Relaxed structures from a DFT study of the aqueous cleavage of the Si-N bond of Si(NH2)2F-NHSiH3 (a cluster model of silicon nitride) by HCl; 3 further explicit waters, its parts already together

They can include metastable forms and fragments. Learned potentials proposed many of the starting structures.

The reactants' complex (1 Cl, 1 F, 15 H, 3 N, 3 O and 2 Si atoms, singlet), relaxed in B3LYP-D4 in a continuum of water:
25
pbc="F F F"
N 1.705 1.599 1.641
Si 0.289 0.722 1.467
N -0.972 1.52 0.441
F -0.456 0.754 2.897
N 0.536 -0.803 0.813
Si 1.972 -1.793 0.818
Cl -1.765 -2.532 -0.839
O 0.068 1.588 -2.148
O 0.265 -1.073 -2.718
O -3.28 -0.054 0.261
H 2.412 1.645 0.91
H 1.8 2.356 2.316
H -1.217 2.462 0.774
H -0.624 1.616 -0.55
H 0.043 -1.289 -3.637
H 2.944 -1.368 -0.221
H 2.644 -1.707 2.137
H 1.556 -3.188 0.548
H -0.261 -1.255 0.333
H 0.973 1.936 -2.137
H -2.877 -0.892 -0.077
H 0.164 0.63 -2.385
H -0.403 -1.558 -2.174
H -1.87 0.968 0.4
H -3.644 -0.284 1.13

The products' complex (1 Cl, 1 F, 15 H, 3 N, 3 O and 2 Si atoms, singlet), relaxed in B3LYP-D4 in a continuum of water:
25
pbc="F F F"
N -2.085 -0.528 1.466
Si -1.527 0.398 -0.142
N -3.04 0.13 -0.87
F -1.276 1.723 0.795
N 1.64 -0.718 -2.229
Si 2.69 0.678 -2.117
Cl -0.855 1.641 -1.976
O -0.217 -0.6 -0.236
O -0.091 -0.231 3.621
O 1.785 -0.602 1.65
H -2.226 -1.532 1.311
H -2.966 -0.163 1.842
H -3.782 -0.417 -0.442
H -3.265 0.45 -1.805
H 0.673 -0.302 2.998
H 4.117 0.288 -2.272
H 2.329 1.641 -3.182
H 2.543 1.322 -0.789
H 1.14 -0.81 -3.115
H 2.078 -1.617 -2.019
H 1.08 -0.6 0.958
H -1.387 -0.437 2.228
H 0.395 -0.575 -1.037
H 2.334 0.169 1.443
H -0.086 0.692 3.918

An intermediate (1 Cl, 1 F, 15 H, 3 N, 3 O and 2 Si atoms, singlet), relaxed in B3LYP-D4 in a continuum of water:
25
pbc="F F F"
N 0.659 2.463 0.776
Si 0.526 0.542 0.396
N -0.958 1.017 -0.782
F 1.549 0.815 -0.947
N 0.368 -1.329 -0.188
Si 1.496 -1.934 -1.457
Cl -2.425 -1.755 -1.763
O 1.832 0.165 1.44
O -0.649 0.322 1.633
O -3.102 -0.914 1.254
H -3.009 -1.228 0.33
H -0.207 2.864 1.15
H -1.68 1.549 -0.285
H -0.65 1.595 -1.57
H 0.927 3.027 -0.037
H 1.159 -1.276 -2.731
H 2.882 -1.675 -1.024
H 1.269 -3.394 -1.564
H -0.594 -1.552 -0.515
H 0.483 -1.887 0.667
H 2.704 0.213 1.027
H 1.379 2.62 1.487
H -2.239 -0.473 1.431
H -0.267 0.021 2.47
H -1.454 0.205 -1.198

An intermediate (1 Cl, 1 F, 15 H, 3 N, 3 O and 2 Si atoms, singlet), relaxed in B3LYP-D4 in a continuum of water:
25
pbc="F F F"
N 0.289 -2.436 -2.199
Si 0.138 -0.948 -0.929
N 0.622 0.156 -2.132
F -1.463 -1.315 -0.81
N 1.136 -1.749 0.222
Si 1.578 -1.224 1.814
Cl 0.934 3.144 -0.256
O -0.152 0.427 0.28
O -2.394 1.002 1.37
O -1.887 3.651 1.057
H -0.022 -3.323 -1.787
H -0.294 -2.288 -3.03
H 1.015 -0.124 -3.025
H 0.752 1.15 -1.951
H -2.292 1.991 1.348
H 2.316 0.064 1.823
H 2.477 -2.273 2.363
H 0.418 -1.087 2.731
H 1.552 -2.639 -0.048
H 0.253 1.339 0.13
H -1.763 4.155 1.876
H 1.246 -2.589 -2.536
H -1.069 0.572 0.717
H -0.984 3.582 0.663
H -2.408 0.761 2.309

An intermediate (1 Cl, 1 F, 15 H, 3 N, 3 O and 2 Si atoms, singlet), relaxed in B3LYP-D4 in a continuum of water:
25
pbc="F F F"
N 0.527 -1.369 0.487
Si 0.141 0.336 0.581
N -1.685 -0.047 -0.079
F 1.741 0.722 1.071
N -0.515 1.122 1.974
Si 0.382 1.845 3.265
Cl -2.414 -1.148 -3.191
O 0.333 1.22 -0.867
O 0.342 -0.128 -3.084
O 1.62 -1.996 -1.978
H 1.285 -1.667 1.101
H -0.237 -2.04 0.57
H -1.742 -0.508 -1.004
H -2.214 -0.641 0.568
H 0.895 -0.949 -2.741
H 1.28 0.888 3.962
H 1.21 3.001 2.834
H -0.612 2.34 4.254
H -1.526 1.157 2.091
H 1.154 1.735 -0.884
H 1.325 -2.886 -2.225
H 0.315 0.486 -2.269
H -0.617 -0.47 -3.2
H -2.223 0.82 -0.176
H 1.235 -1.823 -1.061

An intermediate (1 Cl, 1 F, 15 H, 3 N, 3 O and 2 Si atoms, singlet), relaxed in B3LYP-D4 in a continuum of water:
25
pbc="F F F"
N 1.255 -1.39 2.457
Si 0.293 -0.584 0.96
N 0.02 -2.119 0.28
F -0.737 0.033 2.095
N -0.812 0.281 -0.382
Si -2.605 0.131 -0.259
Cl 2.344 2.008 -1.875
O 1.618 0.361 0.694
O 0.448 -0.261 -2.958
O -0.255 3.135 -0.527
H 2.09 -1.904 2.157
H 1.58 -0.673 3.114
H 0.403 -2.982 0.656
H -0.447 -2.275 -0.608
H 0.934 -1.099 -2.916
H -2.941 -1.226 0.209
H -3.163 0.37 -1.608
H -3.069 1.164 0.687
H 1.749 0.877 -0.134
H -0.481 -0.011 -1.325
H 1.119 0.426 -2.731
H 0.68 -2.043 2.999
H -0.608 1.303 -0.353
H 0.61 2.953 -0.962
H -0.023 3.524 0.33

An intermediate (1 Cl, 1 F, 15 H, 3 N, 3 O and 2 Si atoms, singlet), relaxed in B3LYP-D4 in a continuum of water:
25
pbc="F F F"
N 0.369 0.185 1.232
Si 0.638 -0.488 -0.41
N 2.471 0.193 -0.521
F 0.92 -1.244 -1.907
N -1.095 -1.417 -0.391
Si -2.555 -0.404 -0.717
Cl 1.537 -2.422 0.597
O -0.029 0.916 -1.172
O -1.748 -0.923 2.593
O 1.306 3.233 -0.602
H 0.26 1.2 1.225
H -0.963 -0.485 2.138
H 2.935 -0.082 -1.393
H 2.477 1.22 -0.486
H -1.206 -1.863 0.528
H -2.558 0.765 0.175
H -2.552 -0.046 -2.147
H -3.727 -1.264 -0.425
H -0.042 0.869 -2.138
H 3.061 -0.139 0.247
H -1.353 -1.527 3.239
H 1.109 -0.034 1.898
H -1.053 -2.191 -1.065
H 1.069 3.496 0.299
H 0.732 2.452 -0.794

A reactant or product on its own (1 Cl, 1 F, 4 H, 2 N and 1 Si atoms, singlet), relaxed in B3LYP-D4 in a continuum of water:
9
pbc="F F F"
N 1.411 0.008 0.425
Si -0.265 0.127 0.362
N -0.845 -0.087 -1.197
F -0.598 1.556 1.052
Cl -1.353 -1.185 1.566
H 1.895 -0.773 -0.013
H 1.941 0.396 1.203
H -1.793 -0.393 -1.401
H -0.393 0.35 -1.997
